Relaxed structures from a DFT study of these cases:
- RuO4 adsorbed on bare C54-TiSi2(001)
- the reaction RuO4 → Ru* + O* + O* + O* + O* (in which further bonds part too) on bare C54-TiSi2(001)

They can include metastable forms and reference structures, such as a clean host or a free molecule. Learned potentials proposed many of the starting structures, and made any amorphous part.

A slab (O4RuSi64Ti32), relaxed in r2SCAN+rVV10 with the first 48 atoms held:
101
Lattice="12.5473 0 0 -1.763 12.492 0 0 0 25" pbc="T T F"
Si 4.962 0.254 6
Ti 2.242 0.781 6
Si 12.07 1.307 6
Si 9.447 1.816 6
Ti 6.727 2.342 6
Si 4.008 2.869 6
Si 1.384 3.377 6
Ti 11.212 3.904 6
Si 8.493 4.43 6
Si 5.869 4.939 6
Ti 3.15 5.465 6
Si 0.43 5.992 6
Si 10.354 6.5 6
Ti 7.634 7.027 6
Si 4.915 7.553 6
Si 2.292 8.062 6
Ti -0.428 8.588 6
Si 9.4 9.115 6
Si 6.776 9.623 6
Ti 4.057 10.15 6
Si 1.338 10.676 6
Si -1.286 11.184 6
Ti 8.542 11.711 6
Si 5.822 12.238 6
Ti 0 0 8.127
Si 9.828 0.527 8.127
Si 7.204 1.035 8.127
Ti 4.485 1.562 8.127
Si 1.765 2.088 8.127
Si 11.689 2.596 8.127
Ti 8.97 3.123 8.127
Si 6.25 3.65 8.127
Si 3.627 4.158 8.127
Ti 0.907 4.684 8.127
Si 10.735 5.211 8.127
Si 8.112 5.719 8.127
Ti 5.392 6.246 8.127
Si 2.673 6.773 8.127
Si 0.049 7.281 8.127
Ti 9.877 7.808 8.127
Si 7.158 8.334 8.127
Si 4.534 8.842 8.127
Ti 1.814 9.369 8.127
Si -0.905 9.896 8.127
Si 9.019 10.404 8.127
Ti 6.299 10.93 8.127
Si 3.58 11.457 8.127
Si 0.956 11.965 8.127
Si 3.578 0.488 10.248
Ti 3.582 7.83 10.244
Si 10.784 8.844 10.233
Ti 8.07 9.385 10.248
Ti 0.028 10.923 10.233
Si 9.858 11.438 10.248
Ti 4.523 12.483 10.243
Si 0.975 0.982 10.299
Ti 10.77 1.539 10.317
Si 8.048 2.077 10.259
Si 5.405 2.561 10.325
Si -0.082 3.637 10.299
Ti 7.149 4.689 10.334
Si 4.417 5.278 10.341
Si 1.879 5.789 10.275
Ti -0.881 6.24 10.307
Si 8.915 6.807 10.27
Si 6.3 7.324 10.258
Si 0.852 8.363 10.275
Si 5.349 9.908 10.264
Si 2.766 10.369 10.282
Si 7.237 11.951 10.255
Ti 2.718 3.139 10.373
Si 9.943 4.181 10.364
Si 1.072 4.648 12.139
Si 11.081 7.689 12.288
Si 11.253 0.062 12.353
Ti 8.499 0.725 12.38
Si 3.186 1.5 12.404
Si 10.068 2.86 12.429
Si 7.566 3.127 12.408
Ti 4.988 3.951 12.42
Si 6.593 6.218 12.373
Si 8.537 8.054 12.375
Ti 5.873 8.668 12.421
Si 3.207 9.065 12.433
Si 0.465 9.654 12.385
Ti 10.298 10.115 12.382
Si 7.588 10.736 12.351
Si 4.946 11.178 12.361
Ti 2.293 11.629 12.412
Si -0.436 12.134 12.439
Si 5.818 1.204 12.455
Ti 0.427 2.222 12.462
Ti 9.274 5.488 12.517
Si 4.031 6.642 12.496
Ti 1.314 7.17 12.465
Si 2.641 3.447 13.41
O 11.418 3.089 13.453
O 0.525 5.591 13.472
O 10.16 5.297 14.068
Ru 11.813 4.629 14.732
O -0.355 4.47 16.325

A slab (O4RuSi64Ti32), relaxed in r2SCAN+rVV10 with the first 48 atoms held:
101
Lattice="12.5473 0 0 -1.763 12.492 0 0 0 25" pbc="T T F"
Si 4.962 0.254 6
Ti 2.242 0.781 6
Si 12.07 1.307 6
Si 9.447 1.816 6
Ti 6.727 2.342 6
Si 4.008 2.869 6
Si 1.384 3.377 6
Ti 11.212 3.904 6
Si 8.493 4.43 6
Si 5.869 4.939 6
Ti 3.15 5.465 6
Si 0.43 5.992 6
Si 10.354 6.5 6
Ti 7.634 7.027 6
Si 4.915 7.553 6
Si 2.292 8.062 6
Ti -0.428 8.588 6
Si 9.4 9.115 6
Si 6.776 9.623 6
Ti 4.057 10.15 6
Si 1.338 10.676 6
Si -1.286 11.184 6
Ti 8.542 11.711 6
Si 5.822 12.238 6
Ti 0 0 8.127
Si 9.828 0.527 8.127
Si 7.204 1.035 8.127
Ti 4.485 1.562 8.127
Si 1.765 2.088 8.127
Si 11.689 2.596 8.127
Ti 8.97 3.123 8.127
Si 6.25 3.65 8.127
Si 3.627 4.158 8.127
Ti 0.907 4.684 8.127
Si 10.735 5.211 8.127
Si 8.112 5.719 8.127
Ti 5.392 6.246 8.127
Si 2.673 6.773 8.127
Si 0.049 7.281 8.127
Ti 9.877 7.808 8.127
Si 7.158 8.334 8.127
Si 4.534 8.842 8.127
Ti 1.814 9.369 8.127
Si -0.905 9.896 8.127
Si 9.019 10.404 8.127
Ti 6.299 10.93 8.127
Si 3.58 11.457 8.127
Si 0.956 11.965 8.127
Si 0.259 3.478 10.153
Si 9.607 4.382 10.161
Si 10.809 8.845 10.247
Ti 0.005 10.948 10.248
Ti 4.533 12.476 10.249
Si 3.563 0.51 10.262
Si 0.945 0.992 10.34
Si 8.074 2.049 10.287
Si 5.461 2.521 10.275
Ti 2.78 3.093 10.283
Si 4.443 5.227 10.272
Si 1.773 5.701 10.325
Ti 11.652 6.235 10.318
Si 8.881 6.838 10.322
Si 6.303 7.32 10.279
Ti 3.576 7.824 10.31
Si 0.868 8.381 10.328
Ti 8.082 9.359 10.257
Si 5.34 9.92 10.29
Si 2.751 10.419 10.267
Si 9.849 11.461 10.253
Si 7.257 11.925 10.295
Ti 10.774 1.596 10.398
Ti 7.097 4.691 10.355
Si 11.227 3.992 11.667
Ti 5.047 3.881 12.343
Si 11.205 -0.001 12.43
Si 5.843 1.263 12.42
Si 3.273 1.703 12.354
Si 7.879 3.204 12.387
Si 2.456 4.508 12.388
Si 6.578 6.211 12.41
Si 4.09 6.381 12.449
Ti 1.351 7.039 12.442
Ti 5.75 8.637 12.428
Si 2.958 9.23 12.383
Si 0.436 9.747 12.436
Ti 10.359 10.114 12.378
Si 7.637 10.583 12.424
Si 4.907 11.208 12.416
Ti 2.257 11.72 12.438
Ti 8.502 0.682 12.453
Ti 0.486 2.391 12.546
Si 11.2 7.66 12.501
Si 8.561 8.122 12.481
Si -0.421 12.236 12.474
Ti 9.367 5.501 12.677
Si 10.377 2.119 13.148
O 1.341 3.988 13.515
Ru -0.635 4.812 13.629
O -0.232 6.904 13.573
O 11.604 2.783 14.086
O 10.088 5.396 14.265

A slab (O4RuSi64Ti32), relaxed in r2SCAN+rVV10 with the first 48 atoms held:
101
Lattice="12.5473 0 0 -1.763 12.492 0 0 0 25" pbc="T T F"
Si 4.962 0.254 6
Ti 2.242 0.781 6
Si 12.07 1.307 6
Si 9.447 1.816 6
Ti 6.727 2.342 6
Si 4.008 2.869 6
Si 1.384 3.377 6
Ti 11.212 3.904 6
Si 8.493 4.43 6
Si 5.869 4.939 6
Ti 3.15 5.465 6
Si 0.43 5.992 6
Si 10.354 6.5 6
Ti 7.634 7.027 6
Si 4.915 7.553 6
Si 2.292 8.062 6
Ti -0.428 8.588 6
Si 9.4 9.115 6
Si 6.776 9.623 6
Ti 4.057 10.15 6
Si 1.338 10.676 6
Si -1.286 11.184 6
Ti 8.542 11.711 6
Si 5.822 12.238 6
Ti 0 0 8.127
Si 9.828 0.527 8.127
Si 7.204 1.035 8.127
Ti 4.485 1.562 8.127
Si 1.765 2.088 8.127
Si 11.689 2.596 8.127
Ti 8.97 3.123 8.127
Si 6.25 3.65 8.127
Si 3.627 4.158 8.127
Ti 0.907 4.684 8.127
Si 10.735 5.211 8.127
Si 8.112 5.719 8.127
Ti 5.392 6.246 8.127
Si 2.673 6.773 8.127
Si 0.049 7.281 8.127
Ti 9.877 7.808 8.127
Si 7.158 8.334 8.127
Si 4.534 8.842 8.127
Ti 1.814 9.369 8.127
Si -0.905 9.896 8.127
Si 9.019 10.404 8.127
Ti 6.299 10.93 8.127
Si 3.58 11.457 8.127
Si 0.956 11.965 8.127
Si 9.924 4.147 10.232
Ti 7.164 4.698 10.223
Si 1.826 5.728 10.231
Si 8.966 6.732 10.242
Ti 3.62 7.813 10.211
Si 5.394 9.852 10.246
Si 7.192 11.965 10.242
Ti 6.284 0.029 10.312
Si 0.947 1.014 10.285
Ti 10.705 1.557 10.281
Si 8.009 2.168 10.279
Si 5.394 2.665 10.261
Ti 2.721 3.168 10.256
Si 0.01 3.571 10.29
Si 4.448 5.268 10.268
Ti -0.866 6.202 10.324
Si 6.351 7.246 10.268
Si 0.915 8.352 10.268
Si 10.812 8.812 10.277
Ti 8.099 9.356 10.315
Si 9.913 11.502 10.316
Si 3.516 0.544 10.387
Si 2.76 10.362 10.372
Ti 0.027 10.936 10.39
Ti 8.347 0.752 12.32
Si 9.947 2.932 12.319
Si 2.241 4.606 12.306
Si 10.984 0.132 12.436
Si 5.84 1.642 12.446
Si 3.433 1.936 12.404
Ti 4.964 4.073 12.396
Si -0.33 4.652 12.428
Ti 9.503 5.433 12.374
Si 6.855 5.933 12.415
Si 4.057 6.597 12.38
Ti 1.342 6.98 12.357
Si 11.118 7.613 12.382
Si 8.596 7.841 12.368
Ti 5.932 8.517 12.385
Ti 10.234 10.131 12.414
Si 7.467 10.8 12.378
Si 5.041 10.9 12.397
Ti 0.547 2.16 12.504
Si 7.535 3.535 12.476
Si 3.188 8.941 12.454
Si 0.353 9.264 12.461
Ti 2.667 11.86 12.527
O 2.14 1.759 13.404
O 11.906 1.013 13.575
Si 0.042 11.252 13.579
O 1.557 11.707 13.998
Ru 10.532 11.61 14.359
O 10.209 10.744 15.79

A slab (O4RuSi64Ti32), relaxed in r2SCAN+rVV10 with the first 48 atoms held:
101
Lattice="12.5473 0 0 -1.763 12.492 0 0 0 25" pbc="T T F"
Si 4.962 0.254 6
Ti 2.242 0.781 6
Si 12.07 1.307 6
Si 9.447 1.816 6
Ti 6.727 2.342 6
Si 4.008 2.869 6
Si 1.384 3.377 6
Ti 11.212 3.904 6
Si 8.493 4.43 6
Si 5.869 4.939 6
Ti 3.15 5.465 6
Si 0.43 5.992 6
Si 10.354 6.5 6
Ti 7.634 7.027 6
Si 4.915 7.553 6
Si 2.292 8.062 6
Ti -0.428 8.588 6
Si 9.4 9.115 6
Si 6.776 9.623 6
Ti 4.057 10.15 6
Si 1.338 10.676 6
Si -1.286 11.184 6
Ti 8.542 11.711 6
Si 5.822 12.238 6
Ti 0 0 8.127
Si 9.828 0.527 8.127
Si 7.204 1.035 8.127
Ti 4.485 1.562 8.127
Si 1.765 2.088 8.127
Si 11.689 2.596 8.127
Ti 8.97 3.123 8.127
Si 6.25 3.65 8.127
Si 3.627 4.158 8.127
Ti 0.907 4.684 8.127
Si 10.735 5.211 8.127
Si 8.112 5.719 8.127
Ti 5.392 6.246 8.127
Si 2.673 6.773 8.127
Si 0.049 7.281 8.127
Ti 9.877 7.808 8.127
Si 7.158 8.334 8.127
Si 4.534 8.842 8.127
Ti 1.814 9.369 8.127
Si -0.905 9.896 8.127
Si 9.019 10.404 8.127
Ti 6.299 10.93 8.127
Si 3.58 11.457 8.127
Si 0.956 11.965 8.127
Si 0.257 3.48 10.162
Si 9.655 4.36 10.199
Si 10.766 8.858 10.229
Ti 8.06 9.365 10.25
Si 9.854 11.466 10.242
Ti 4.544 12.472 10.245
Si 3.566 0.513 10.256
Si 0.937 1.012 10.316
Si 8.059 2.058 10.292
Si 5.471 2.511 10.281
Ti 2.789 3.083 10.285
Si 4.453 5.203 10.27
Ti 11.647 6.266 10.28
Si 8.905 6.832 10.336
Si 6.318 7.306 10.276
Ti 3.604 7.803 10.313
Si 0.892 8.322 10.282
Si 5.336 9.927 10.295
Si 2.737 10.412 10.255
Ti 0.012 10.948 10.305
Si 7.255 11.929 10.299
Ti 10.768 1.625 10.388
Ti 7.123 4.687 10.367
Si 1.765 5.704 10.351
Si 11.34 4.132 11.739
Ti 5.052 3.847 12.349
Si 11.114 7.722 12.296
Ti 8.44 0.661 12.445
Si 3.282 1.676 12.352
Si 8.019 3.256 12.407
Si 2.434 4.451 12.418
Si 6.587 6.194 12.423
Si 4.093 6.33 12.423
Ti 5.754 8.63 12.411
Si 3.037 9.255 12.36
Si 0.472 9.514 12.369
Ti 10.352 10.147 12.37
Si 7.622 10.547 12.45
Ti 2.16 11.674 12.408
Si -0.551 12.359 12.446
Si 9.298 12.465 12.381
Si 5.791 1.153 12.469
Ti 0.416 2.374 12.546
Si 8.525 8.159 12.483
Si 4.809 11.249 12.465
Ti 1.225 6.959 12.564
Ti 9.512 5.546 12.795
Si 10.279 2.17 13.076
O 1.389 3.832 13.576
Ru -0.516 4.632 13.818
O 0.36 6.404 14
O 11.503 2.605 14.111
O 10.195 5.349 14.377

A slab (O4RuSi64Ti32), relaxed in r2SCAN+rVV10 with the first 48 atoms held:
101
Lattice="12.5473 0 0 -1.763 12.492 0 0 0 25" pbc="T T F"
Si 4.962 0.254 6
Ti 2.242 0.781 6
Si 12.07 1.307 6
Si 9.447 1.816 6
Ti 6.727 2.342 6
Si 4.008 2.869 6
Si 1.384 3.377 6
Ti 11.212 3.904 6
Si 8.493 4.43 6
Si 5.869 4.939 6
Ti 3.15 5.465 6
Si 0.43 5.992 6
Si 10.354 6.5 6
Ti 7.634 7.027 6
Si 4.915 7.553 6
Si 2.292 8.062 6
Ti -0.428 8.588 6
Si 9.4 9.115 6
Si 6.776 9.623 6
Ti 4.057 10.15 6
Si 1.338 10.676 6
Si -1.286 11.184 6
Ti 8.542 11.711 6
Si 5.822 12.238 6
Ti 0 0 8.127
Si 9.828 0.527 8.127
Si 7.204 1.035 8.127
Ti 4.485 1.562 8.127
Si 1.765 2.088 8.127
Si 11.689 2.596 8.127
Ti 8.97 3.123 8.127
Si 6.25 3.65 8.127
Si 3.627 4.158 8.127
Ti 0.907 4.684 8.127
Si 10.735 5.211 8.127
Si 8.112 5.719 8.127
Ti 5.392 6.246 8.127
Si 2.673 6.773 8.127
Si 0.049 7.281 8.127
Ti 9.877 7.808 8.127
Si 7.158 8.334 8.127
Si 4.534 8.842 8.127
Ti 1.814 9.369 8.127
Si -0.905 9.896 8.127
Si 9.019 10.404 8.127
Ti 6.299 10.93 8.127
Si 3.58 11.457 8.127
Si 0.956 11.965 8.127
Si 1.694 5.778 10.208
Si 6.227 7.369 10.243
Si 10.793 8.869 10.247
Ti 8.074 9.399 10.221
Ti 0.02 10.938 10.241
Ti 4.536 12.473 10.233
Si 3.552 0.523 10.251
Si 0.955 1.007 10.297
Ti 10.764 1.55 10.315
Si 8.055 2.08 10.265
Si 5.435 2.532 10.328
Si -0.024 3.637 10.307
Si 9.915 4.161 10.29
Si 4.623 5.135 10.271
Ti -0.883 6.25 10.307
Si 8.954 6.829 10.288
Ti 3.583 7.791 10.331
Si 0.861 8.403 10.259
Si 5.36 9.919 10.304
Si 2.759 10.385 10.26
Si 9.858 11.432 10.253
Si 7.25 11.942 10.283
Ti 2.699 3.129 10.374
Ti 7.214 4.674 10.353
Si 3.142 5.574 12.051
Si 6.967 6.338 12.201
Si 11.035 7.652 12.331
Si 11.248 0.065 12.359
Ti 8.544 0.787 12.38
Si 5.921 1.176 12.423
Si 3.361 1.622 12.411
Ti 0.374 2.246 12.43
Si 10.222 2.996 12.393
Si -0.31 4.784 12.428
Ti 1.159 7.107 12.377
Si 8.558 8.204 12.396
Si 3.068 9.204 12.361
Si 0.516 9.696 12.403
Ti 10.343 10.131 12.415
Si 7.577 10.665 12.42
Si 5.025 11.204 12.414
Ti 2.32 11.686 12.393
Si -0.391 12.184 12.423
Si 7.637 3.23 12.536
Ti 4.974 3.813 12.524
Ti 5.877 8.617 12.458
Ti 9.383 5.49 12.562
Si 2.399 3.597 13.159
O 5.954 6.49 13.521
O 6.548 3.794 13.784
O 8.547 5.463 14.175
Ru 6.822 5.37 15.019
O 6.524 5.468 16.63

A slab (O4RuSi64Ti32), relaxed in r2SCAN+rVV10 with the first 48 atoms held:
101
Lattice="12.5473 0 0 -1.763 12.492 0 0 0 25" pbc="T T F"
Si 4.962 0.254 6
Ti 2.242 0.781 6
Si 12.07 1.307 6
Si 9.447 1.816 6
Ti 6.727 2.342 6
Si 4.008 2.869 6
Si 1.384 3.377 6
Ti 11.212 3.904 6
Si 8.493 4.43 6
Si 5.869 4.939 6
Ti 3.15 5.465 6
Si 0.43 5.992 6
Si 10.354 6.5 6
Ti 7.634 7.027 6
Si 4.915 7.553 6
Si 2.292 8.062 6
Ti -0.428 8.588 6
Si 9.4 9.115 6
Si 6.776 9.623 6
Ti 4.057 10.15 6
Si 1.338 10.676 6
Si -1.286 11.184 6
Ti 8.542 11.711 6
Si 5.822 12.238 6
Ti 0 0 8.127
Si 9.828 0.527 8.127
Si 7.204 1.035 8.127
Ti 4.485 1.562 8.127
Si 1.765 2.088 8.127
Si 11.689 2.596 8.127
Ti 8.97 3.123 8.127
Si 6.25 3.65 8.127
Si 3.627 4.158 8.127
Ti 0.907 4.684 8.127
Si 10.735 5.211 8.127
Si 8.112 5.719 8.127
Ti 5.392 6.246 8.127
Si 2.673 6.773 8.127
Si 0.049 7.281 8.127
Ti 9.877 7.808 8.127
Si 7.158 8.334 8.127
Si 4.534 8.842 8.127
Ti 1.814 9.369 8.127
Si -0.905 9.896 8.127
Si 9.019 10.404 8.127
Ti 6.299 10.93 8.127
Si 3.58 11.457 8.127
Si 0.956 11.965 8.127
Si 0.616 1.23 10.148
Si 3.827 0.378 10.174
Ti 7.184 4.691 10.246
Si 1.819 5.731 10.246
Ti 10.652 1.593 10.315
Si 8.003 2.158 10.278
Si 5.371 2.643 10.251
Si 9.88 4.209 10.275
Si 4.461 5.206 10.293
Ti -0.868 6.245 10.258
Si 8.926 6.812 10.302
Si 6.366 7.236 10.294
Ti 3.608 7.82 10.326
Si 0.896 8.349 10.264
Si 10.84 8.812 10.312
Ti 8.112 9.351 10.256
Si 5.392 9.84 10.284
Si 2.799 10.386 10.3
Ti 0.047 10.938 10.271
Si 9.942 11.447 10.306
Si 7.262 11.896 10.297
Ti 4.605 12.463 10.319
Ti 2.676 3.069 10.38
Si -0.042 3.714 10.354
Si 2.139 0.623 11.658
Ti 8.468 0.785 12.333
Si 5.797 1.485 12.27
Si 2.236 4.635 12.347
Si 10.987 0.055 12.389
Si 10.213 3.074 12.387
Si 7.621 3.406 12.446
Ti 9.373 5.537 12.438
Si 4.154 6.421 12.401
Ti 1.392 7.095 12.373
Si 11.286 7.495 12.426
Ti 5.92 8.495 12.432
Ti 10.485 10.18 12.445
Si 5.185 10.976 12.419
Ti 4.848 3.84 12.465
Si -0.394 4.979 12.49
Si 6.648 5.8 12.475
Si 8.713 8.214 12.473
Si 3.135 9.312 12.472
Si 0.574 9.646 12.507
Si 7.73 10.537 12.531
Ti 0.424 2.294 12.575
Ti 2.389 11.855 12.584
O 12.099 0.61 13.506
O -0.501 10.395 13.629
Ru 1.567 0.068 13.73
Si 3.393 2.034 13.696
O 1.748 2.079 14.134
O 3.64 0.391 14.181

A slab (O4RuSi64Ti32), relaxed in r2SCAN+rVV10 with the first 48 atoms held:
101
Lattice="12.5473 0 0 -1.763 12.492 0 0 0 25" pbc="T T F"
Si 4.962 0.254 6
Ti 2.242 0.781 6
Si 12.07 1.307 6
Si 9.447 1.816 6
Ti 6.727 2.342 6
Si 4.008 2.869 6
Si 1.384 3.377 6
Ti 11.212 3.904 6
Si 8.493 4.43 6
Si 5.869 4.939 6
Ti 3.15 5.465 6
Si 0.43 5.992 6
Si 10.354 6.5 6
Ti 7.634 7.027 6
Si 4.915 7.553 6
Si 2.292 8.062 6
Ti -0.428 8.588 6
Si 9.4 9.115 6
Si 6.776 9.623 6
Ti 4.057 10.15 6
Si 1.338 10.676 6
Si -1.286 11.184 6
Ti 8.542 11.711 6
Si 5.822 12.238 6
Ti 0 0 8.127
Si 9.828 0.527 8.127
Si 7.204 1.035 8.127
Ti 4.485 1.562 8.127
Si 1.765 2.088 8.127
Si 11.689 2.596 8.127
Ti 8.97 3.123 8.127
Si 6.25 3.65 8.127
Si 3.627 4.158 8.127
Ti 0.907 4.684 8.127
Si 10.735 5.211 8.127
Si 8.112 5.719 8.127
Ti 5.392 6.246 8.127
Si 2.673 6.773 8.127
Si 0.049 7.281 8.127
Ti 9.877 7.808 8.127
Si 7.158 8.334 8.127
Si 4.534 8.842 8.127
Ti 1.814 9.369 8.127
Si -0.905 9.896 8.127
Si 9.019 10.404 8.127
Ti 6.299 10.93 8.127
Si 3.58 11.457 8.127
Si 0.956 11.965 8.127
Si 9.796 4.168 10.219
Si 8.935 6.832 10.248
Ti 8.06 9.375 10.232
Si 2.735 10.459 10.249
Ti 0.018 10.934 10.21
Si 9.895 11.412 10.231
Ti 4.54 12.483 10.24
Si 3.519 0.55 10.266
Si 8.063 2.066 10.285
Si 5.456 2.52 10.265
Ti 2.742 3.108 10.255
Ti 7.158 4.681 10.286
Si 4.492 5.185 10.265
Ti 11.641 6.251 10.293
Si 6.296 7.313 10.276
Ti 3.594 7.834 10.305
Si 0.878 8.375 10.331
Si 10.844 8.82 10.262
Si 5.305 9.939 10.293
Si 7.242 11.929 10.321
Si 0.915 1.035 10.416
Ti 10.755 1.543 10.371
Si 0.004 3.669 10.384
Si 1.771 5.667 10.384
Si 7.966 3.366 12.338
Si 10.615 3.397 12.312
Ti 5.186 3.87 12.349
Ti 9.421 5.577 12.33
Si 8.331 8.048 12.335
Si 5.83 1.19 12.437
Si 3.345 1.815 12.368
Si 2.653 4.528 12.368
Si 6.724 6.119 12.409
Ti 5.736 8.613 12.417
Si 3.073 9.355 12.365
Si 0.44 9.742 12.398
Ti 10.329 10.033 12.371
Si 4.907 11.254 12.447
Ti 2.211 11.764 12.417
Si 9.219 12.262 12.351
Ti 8.474 0.762 12.464
Ru -0.289 5.116 12.453
Si 4.245 6.362 12.46
Ti 1.646 7.179 12.494
Si 11.424 7.62 12.486
Si 7.513 10.542 12.461
Si -0.481 12.065 12.452
Ti 0.62 2.519 12.692
O 9.842 7.857 13.244
O 1.406 4.154 13.42
O -0.014 6.969 13.569
Si 10.849 1.608 13.807
O -0.112 1.771 14.253
